Relaxed structures from a DFT study of these cases:
- (cyclopentadienyl)trimethoxohafnium adsorbed on a full inhibitor layer of acetic acid (bound by AcOH → C2H3O2* + ½ H2; 7.4 per nm²) on bare W(110)
- the reaction HfCp(OMe)3 → C8H13HfO3* + H* (by C-H scission; HfCp(OMe)3 = (cyclopentadienyl)trimethoxohafnium) at a full inhibitor layer of acetic acid (bound by AcOH → C2H3O2* + ½ H2; 7.4 per nm²) on bare W(110)
- the reaction [C2H3O2]* + HfCp(OMe)3 → OMe* + [C2H3O2]Hf(C5H5)(OMe)2* (HfCp(OMe)3 = (cyclopentadienyl)trimethoxohafnium) at a full inhibitor layer of acetic acid (bound by AcOH → C2H3O2* + ½ H2; 7.4 per nm²) on bare W(110)
- the reaction HfCp(OMe)3 → Hf(C5H5)(OMe)2* + OMe* (HfCp(OMe)3 = (cyclopentadienyl)trimethoxohafnium) at a full inhibitor layer of acetic acid (bound by AcOH → C2H3O2* + ½ H2; 7.4 per nm²) on bare W(110)
- (cyclopentadienyl)trimethoxohafnium adsorbed on a full inhibitor layer of acetic acid (bound by AcOH → C2H3O2* + ½ H2; 7.4 per nm²), less one molecule per cell, on bare W(110)
- the reaction HfCp(OMe)3 → C8H13HfO3* + H* (by C-H scission; HfCp(OMe)3 = (cyclopentadienyl)trimethoxohafnium) at a full inhibitor layer of acetic acid (bound by AcOH → C2H3O2* + ½ H2; 7.4 per nm²), less one molecule per cell, on bare W(110)
- the reaction HfCp(OMe)3 → Hf(C5H5)(OMe)2* + OMe* (HfCp(OMe)3 = (cyclopentadienyl)trimethoxohafnium) at a full inhibitor layer of acetic acid (bound by AcOH → C2H3O2* + ½ H2; 7.4 per nm²), less one molecule per cell, on bare W(110)
- the reaction [C2H3O2]* + HfCp(OMe)3 → OMe* + [C2H3O2]Hf(C5H5)(OMe)2* (HfCp(OMe)3 = (cyclopentadienyl)trimethoxohafnium) at a full inhibitor layer of acetic acid (bound by AcOH → C2H3O2* + ½ H2; 7.4 per nm²), less one molecule per cell, on bare W(110)

They can include metastable forms and reference structures, such as a clean host or a free molecule. Learned potentials proposed many of the starting structures, and made any amorphous part.

A slab (C28H44HfO23W84), relaxed in r2SCAN+rVV10 with the first 42 atoms held:
180
Lattice="12.9382 0 0 -5.9863 11.47 0 0 0 30" pbc="T T F"
W 3.862 0.273 6
W 11.586 0.819 6
W 6.373 1.365 6
W 1.159 1.912 6
W 8.883 2.458 6
W 3.669 3.004 6
W -1.545 3.55 6
W 6.179 4.096 6
W 0.965 4.643 6
W 8.69 5.189 6
W 3.476 5.735 6
W -1.738 6.281 6
W 5.986 6.827 6
W 0.772 7.374 6
W 8.497 7.92 6
W 3.283 8.466 6
W -1.931 9.012 6
W 5.793 9.558 6
W 0.579 10.104 6
W -4.635 10.651 6
W 3.09 11.197 6
W 0 0 8.235
W 7.724 0.546 8.235
W 2.51 1.092 8.235
W 10.235 1.639 8.235
W 5.021 2.185 8.235
W -0.193 2.731 8.235
W 7.531 3.277 8.235
W 2.317 3.823 8.235
W 10.042 4.37 8.235
W 4.828 4.916 8.235
W -0.386 5.462 8.235
W 7.338 6.008 8.235
W 2.124 6.554 8.235
W -3.09 7.101 8.235
W 4.635 7.647 8.235
W -0.579 8.193 8.235
W 7.145 8.739 8.235
W 1.931 9.285 8.235
W -3.283 9.832 8.235
W 4.441 10.378 8.235
W -0.772 10.924 8.235
W 3.858 0.273 10.47
W 11.591 0.817 10.47
W 6.375 1.364 10.485
W 1.156 1.918 10.472
W 8.887 2.457 10.467
W 3.67 3.005 10.46
W -1.552 3.548 10.467
W 6.179 4.088 10.468
W 0.966 4.639 10.468
W 8.683 5.189 10.462
W 3.478 5.735 10.468
W -1.735 6.283 10.463
W 5.974 6.812 10.451
W 0.772 7.37 10.479
W 8.495 7.922 10.457
W 3.278 8.465 10.463
W -1.928 9.015 10.453
W 5.798 9.562 10.463
W 0.577 10.109 10.466
W -4.62 10.671 10.454
W 3.093 11.194 10.459
W 7.153 8.749 12.533
W 12.93 0 12.679
W 7.736 0.535 12.685
W 2.528 1.078 12.683
W 10.218 1.646 12.678
W 5.012 2.198 12.687
W -0.181 2.723 12.677
W 7.511 3.294 12.674
W 2.317 3.836 12.686
W 10.036 4.36 12.671
W 4.812 4.936 12.68
W -0.414 5.468 12.666
W 7.346 6.013 12.657
W 2.117 6.55 12.672
W -3.107 7.113 12.653
W 4.676 7.653 12.661
W -0.59 8.192 12.68
W 1.957 9.267 12.664
W -3.293 9.83 12.685
W 4.449 10.368 12.684
W -0.756 10.9 12.665
O 7.299 3.223 14.748
O -0.47 5.684 14.742
O -3.293 7.015 14.729
O 1.973 9.03 14.737
O -0.548 10.96 14.733
O 7.503 0.335 14.772
O 2.502 0.814 14.765
O 10.241 1.899 14.755
O 5.233 2.381 14.769
O 0.041 2.855 14.757
O 2.105 3.705 14.753
O 9.996 4.118 14.754
O 4.893 5.23 14.751
O 7.533 6.314 14.757
O 2.145 6.807 14.767
O 4.8 7.462 14.762
O -0.66 7.907 14.763
O -3.307 10.059 14.76
O 4.628 10.494 14.753
O 6.729 11.244 14.772
C 1.084 3.263 15.349
C 8.573 6.744 15.339
C -0.647 6.783 15.343
C 2.111 7.933 15.347
C 0.506 11.303 15.344
C 6.252 2.85 15.354
C 10.108 3.007 15.35
C 4.901 6.344 15.351
C 5.669 10.872 15.362
C -3.387 11.171 15.361
C 6.256 2.968 16.847
C 10.109 3.009 16.847
C 1.095 3.223 16.844
C 5.059 6.324 16.838
C -0.855 6.721 16.826
C 8.517 7.008 16.812
C 2.264 7.999 16.835
C 0.521 11.085 16.825
C 5.664 10.823 16.857
C -3.351 11.145 16.856
H -1.662 6.016 17.032
H 7.64 7.613 17.048
H 0.136 10.084 17.023
H 6.56 3.977 17.12
H 6.042 5.921 17.076
H -3.527 7.536 17.129
H 3.112 8.649 17.059
H 9.859 2.021 17.228
H 0.672 2.278 17.184
H 2.11 3.345 17.218
H 11.111 3.279 17.192
H 9.406 3.753 17.22
H 0.468 4.032 17.228
H -1.107 7.704 17.22
H 5.952 9.818 17.185
H -4.186 10.556 17.242
H -2.43 10.648 17.168
H 4.661 11.018 17.234
H 1.526 11.194 17.227
H 12.363 0.061 17.274
H 5.832 0.322 17.31
H 2.6 0.682 17.267
H 6.999 2.284 17.262
H 5.272 2.749 17.257
H 4.313 5.661 17.28
H 0.048 6.349 17.313
H 2.426 7.011 17.258
H 4.98 7.324 17.256
H 1.379 8.449 17.282
H 8.428 6.069 17.366
H -2.332 9.042 18.914
H 11.99 1.686 19.187
H 4.273 7.235 19.513
H -2.876 7.45 19.474
H 3.605 8.877 19.501
H 0.753 1.934 19.619
C -2.921 8.526 19.681
O -4.238 8.978 19.666
O 5.635 8.745 19.796
O 0.031 0.036 19.909
C -0.167 1.412 19.905
C 4.352 8.227 19.971
Hf 7.143 9.699 20.55
H -2.445 8.708 20.653
H -0.474 1.775 20.895
H 4.098 8.132 21.035
H 8.752 7.839 22.536
H 6.088 7.56 22.626
C 8.034 8.637 22.65
C 6.631 8.49 22.697
C -4.605 10.02 22.732
H -3.618 10.459 22.704
C 6.058 9.782 22.811
C 7.112 10.724 22.842
H 0.051 0.326 22.904
H 5.003 10.007 22.855

A slab (C28H44HfO23W84), relaxed in r2SCAN+rVV10 with the first 42 atoms held:
180
Lattice="12.9382 0 0 -5.9863 11.47 0 0 0 30" pbc="T T F"
W 3.862 0.273 6
W 11.586 0.819 6
W 6.373 1.365 6
W 1.159 1.912 6
W 8.883 2.458 6
W 3.669 3.004 6
W -1.545 3.55 6
W 6.179 4.096 6
W 0.965 4.643 6
W 8.69 5.189 6
W 3.476 5.735 6
W -1.738 6.281 6
W 5.986 6.827 6
W 0.772 7.374 6
W 8.497 7.92 6
W 3.283 8.466 6
W -1.931 9.012 6
W 5.793 9.558 6
W 0.579 10.104 6
W -4.635 10.651 6
W 3.09 11.197 6
W 0 0 8.235
W 7.724 0.546 8.235
W 2.51 1.092 8.235
W 10.235 1.639 8.235
W 5.021 2.185 8.235
W -0.193 2.731 8.235
W 7.531 3.277 8.235
W 2.317 3.823 8.235
W 10.042 4.37 8.235
W 4.828 4.916 8.235
W -0.386 5.462 8.235
W 7.338 6.008 8.235
W 2.124 6.554 8.235
W -3.09 7.101 8.235
W 4.635 7.647 8.235
W -0.579 8.193 8.235
W 7.145 8.739 8.235
W 1.931 9.285 8.235
W -3.283 9.832 8.235
W 4.441 10.378 8.235
W -0.772 10.924 8.235
W 5.969 6.809 10.439
W 3.862 0.278 10.466
W 11.596 0.815 10.466
W 6.379 1.367 10.48
W 1.159 1.921 10.47
W 8.892 2.458 10.461
W 3.674 3.008 10.451
W -1.548 3.554 10.467
W 6.187 4.093 10.467
W 0.967 4.642 10.465
W 8.692 5.197 10.474
W 3.473 5.735 10.461
W -1.738 6.285 10.466
W 0.766 7.37 10.476
W 8.493 7.909 10.477
W 3.275 8.466 10.459
W -1.936 9.008 10.464
W 5.796 9.557 10.468
W 0.578 10.112 10.464
W -4.622 10.665 10.464
W 3.096 11.193 10.451
W 7.135 8.704 12.542
W 10.232 1.63 12.647
W 12.909 0.033 12.689
W 7.758 0.54 12.68
W 2.546 1.119 12.66
W 5.021 2.202 12.687
W -0.167 2.74 12.669
W 7.521 3.289 12.663
W 2.315 3.851 12.69
W 10.051 4.356 12.677
W 4.798 4.931 12.661
W -0.416 5.482 12.675
W 7.332 6.018 12.736
W 2.097 6.554 12.666
W 4.665 7.652 12.652
W -0.604 8.191 12.672
W 1.957 9.273 12.654
W -3.243 9.848 12.69
W 4.443 10.352 12.687
W -0.735 10.917 12.662
W -3.129 7.107 12.801
H -4.984 10.057 13.501
O 2.558 0.897 14.721
O 10.297 1.818 14.721
O 0.045 2.885 14.743
O 7.316 3.226 14.74
O 10.106 4.034 14.745
O 4.827 5.196 14.726
O -0.479 5.709 14.743
O 7.407 6.313 14.655
O -3.364 7.052 14.742
O 4.73 7.428 14.748
O 1.962 9.045 14.721
O -0.481 10.986 14.72
O 7.566 0.353 14.76
O 5.25 2.386 14.76
O 2.104 3.735 14.751
O 2.113 6.822 14.763
O -0.673 7.929 14.754
O -3.063 10.168 14.778
O 4.637 10.464 14.75
O 6.658 11.412 14.815
H 7.974 8.972 15.235
C 6.268 2.857 15.347
C 10.251 2.924 15.331
C 1.083 3.29 15.348
C 4.813 6.305 15.331
C -0.67 6.808 15.344
C 2.085 7.951 15.339
C -3.152 11.294 15.341
C 0.572 11.318 15.337
C 5.633 10.931 15.376
C 8.395 6.868 15.48
C 7.785 8.202 15.994
H 6.707 8.041 16.061
H 8.901 4.955 16.244
C 8.646 5.927 16.643
C 10.363 2.883 16.824
C 6.263 2.982 16.838
C 1.089 3.24 16.842
C 4.895 6.259 16.825
C -0.881 6.762 16.823
C 2.217 8.031 16.828
C 0.596 11.084 16.815
C -2.923 11.406 16.807
C 5.588 10.86 16.872
H 3.65 0.835 17.001
H 0.143 10.114 17.015
H 11.142 2.175 17.102
H 6.62 3.973 17.111
H -1.499 5.898 17.057
H 5.867 5.856 17.097
H 3.059 8.687 17.058
H 0.787 2.244 17.171
H 9.416 2.53 17.242
H 5.267 2.812 17.241
H 2.08 3.475 17.225
H 10.584 3.865 17.231
H 0.361 3.957 17.227
H 4.136 5.578 17.213
H 7.743 5.854 17.244
H -1.362 7.675 17.172
O 8.272 8.633 17.232
H 5.617 9.808 17.172
H -2.422 10.521 17.191
H 1.615 11.125 17.194
H 4.647 11.283 17.225
H 2.104 0.048 17.316
H 5.968 0.356 17.324
H 6.965 2.265 17.266
H 9.441 6.312 17.28
H 0.076 6.627 17.331
H 2.368 7.05 17.266
H 4.784 7.247 17.262
H 1.326 8.488 17.253
H 6.439 11.369 17.319
H 7.035 6.212 19.089
Hf -4.424 9.019 19.095
O -2.502 8.907 19.309
O -4.851 10.897 19.288
H -0.274 0.903 19.524
H 5.464 8.326 19.614
H 1.416 1.417 19.682
H -0.978 7.589 19.719
C 7.231 6.978 19.82
H -0.562 9.309 19.826
C 0.714 0.602 19.896
C -1.352 8.575 20.02
C 6.402 8.093 20.098
H 9.189 6.357 20.675
C 8.361 7.05 20.663
H 0.648 0.493 20.986
H -1.536 8.554 21.102
C 7.013 8.838 21.135
C 8.225 8.202 21.478
H 6.636 9.756 21.559
H -4.003 8.545 22.216

A slab (C28H44HfO23W84), relaxed in r2SCAN+rVV10 with the first 42 atoms held:
180
Lattice="12.9382 0 0 -5.9863 11.47 0 0 0 30" pbc="T T F"
W 3.862 0.273 6
W 11.586 0.819 6
W 6.373 1.365 6
W 1.159 1.912 6
W 8.883 2.458 6
W 3.669 3.004 6
W -1.545 3.55 6
W 6.179 4.096 6
W 0.965 4.643 6
W 8.69 5.189 6
W 3.476 5.735 6
W -1.738 6.281 6
W 5.986 6.827 6
W 0.772 7.374 6
W 8.497 7.92 6
W 3.283 8.466 6
W -1.931 9.012 6
W 5.793 9.558 6
W 0.579 10.104 6
W -4.635 10.651 6
W 3.09 11.197 6
W 0 0 8.235
W 7.724 0.546 8.235
W 2.51 1.092 8.235
W 10.235 1.639 8.235
W 5.021 2.185 8.235
W -0.193 2.731 8.235
W 7.531 3.277 8.235
W 2.317 3.823 8.235
W 10.042 4.37 8.235
W 4.828 4.916 8.235
W -0.386 5.462 8.235
W 7.338 6.008 8.235
W 2.124 6.554 8.235
W -3.09 7.101 8.235
W 4.635 7.647 8.235
W -0.579 8.193 8.235
W 7.145 8.739 8.235
W 1.931 9.285 8.235
W -3.283 9.832 8.235
W 4.441 10.378 8.235
W -0.772 10.924 8.235
W 5.969 6.809 10.439
W 3.862 0.278 10.466
W 11.596 0.816 10.466
W 6.379 1.367 10.48
W 1.159 1.922 10.47
W 8.892 2.458 10.46
W 3.674 3.008 10.451
W -1.548 3.554 10.467
W 6.187 4.093 10.467
W 0.967 4.641 10.465
W 8.692 5.197 10.474
W 3.473 5.735 10.46
W -1.738 6.285 10.466
W 0.766 7.37 10.475
W 8.493 7.909 10.477
W 3.275 8.466 10.459
W -1.936 9.008 10.463
W 5.797 9.557 10.468
W 0.578 10.112 10.464
W -4.622 10.666 10.463
W 3.096 11.193 10.451
W 7.135 8.705 12.541
W 10.232 1.631 12.647
W 12.909 0.035 12.689
W 7.759 0.539 12.68
W 2.547 1.119 12.66
W 5.021 2.201 12.687
W -0.167 2.74 12.669
W 7.521 3.288 12.663
W 2.315 3.85 12.69
W 10.05 4.356 12.677
W 4.798 4.931 12.659
W -0.417 5.481 12.674
W 7.333 6.018 12.74
W 2.097 6.554 12.665
W 4.666 7.652 12.652
W -0.603 8.19 12.672
W 1.958 9.273 12.654
W -3.242 9.848 12.688
W 4.444 10.352 12.688
W -0.734 10.916 12.662
W -3.13 7.107 12.802
H -4.984 10.059 13.498
O 2.56 0.894 14.721
O 10.296 1.82 14.721
O 0.045 2.887 14.745
O 7.316 3.224 14.739
O 10.102 4.037 14.746
O 4.826 5.192 14.722
O -0.479 5.708 14.742
O 7.412 6.298 14.661
O -3.366 7.056 14.742
O 4.73 7.424 14.749
O 1.963 9.043 14.722
O -0.48 10.985 14.72
O 7.567 0.351 14.76
O 5.251 2.385 14.761
O 2.105 3.735 14.75
O 2.114 6.82 14.762
O -0.671 7.929 14.753
O -3.062 10.164 14.776
O 4.638 10.465 14.75
O 6.659 11.415 14.814
H 7.972 8.973 15.218
C 6.269 2.856 15.348
C 10.249 2.927 15.331
C 1.083 3.292 15.348
C 4.812 6.3 15.329
C -0.666 6.808 15.344
C 2.087 7.948 15.339
C -3.149 11.29 15.34
C 0.573 11.316 15.337
C 5.634 10.934 15.376
C 8.393 6.871 15.481
H 6.692 8.046 16.031
C 7.772 8.208 15.979
H 8.931 4.978 16.269
C 8.656 5.949 16.657
C 10.364 2.885 16.824
C 6.266 2.979 16.839
C 1.091 3.242 16.842
C 4.901 6.248 16.822
C -0.866 6.762 16.824
C 2.229 8.028 16.827
C 0.598 11.077 16.814
C -2.919 11.4 16.806
C 5.586 10.866 16.872
H 3.658 0.826 17.001
H 0.148 10.105 17.01
H 11.142 2.176 17.101
H 6.646 3.961 17.114
H 5.868 5.826 17.082
H -1.496 5.908 17.062
H 3.077 8.677 17.052
H 0.81 2.24 17.17
H 9.417 2.535 17.244
H 5.267 2.829 17.242
H 2.078 3.495 17.224
H 0.35 3.944 17.231
H 10.589 3.867 17.23
H 4.133 5.577 17.211
H -1.33 7.682 17.179
O 8.238 8.646 17.222
H 5.599 9.814 17.173
H -2.422 10.511 17.188
H 1.617 11.119 17.194
H 4.65 11.303 17.223
H 2.109 0.044 17.315
H 5.967 0.345 17.326
H 6.952 2.246 17.265
H 7.753 5.865 17.257
H 9.442 6.356 17.291
H 0.093 6.611 17.323
H 2.377 7.045 17.264
H 4.809 7.235 17.265
H 1.344 8.489 17.261
H 6.443 11.364 17.32
H 6.878 6.261 19.046
Hf -4.471 9.008 19.091
O -2.559 8.811 19.34
O -4.821 10.901 19.288
H -0.2 0.949 19.525
H 5.381 8.432 19.551
H 1.505 1.411 19.684
H -1.065 7.438 19.668
C 7.09 7.017 19.783
C 0.779 0.618 19.897
H -0.661 9.122 20.048
C 6.3 8.162 20.05
C -1.463 8.375 20.078
C 8.206 7.042 20.647
H 9.007 6.318 20.672
H 0.708 0.51 20.987
H -1.724 8.202 21.13
C 6.919 8.879 21.101
C 8.099 8.196 21.464
H 6.57 9.81 21.52
H -4.131 8.509 22.217
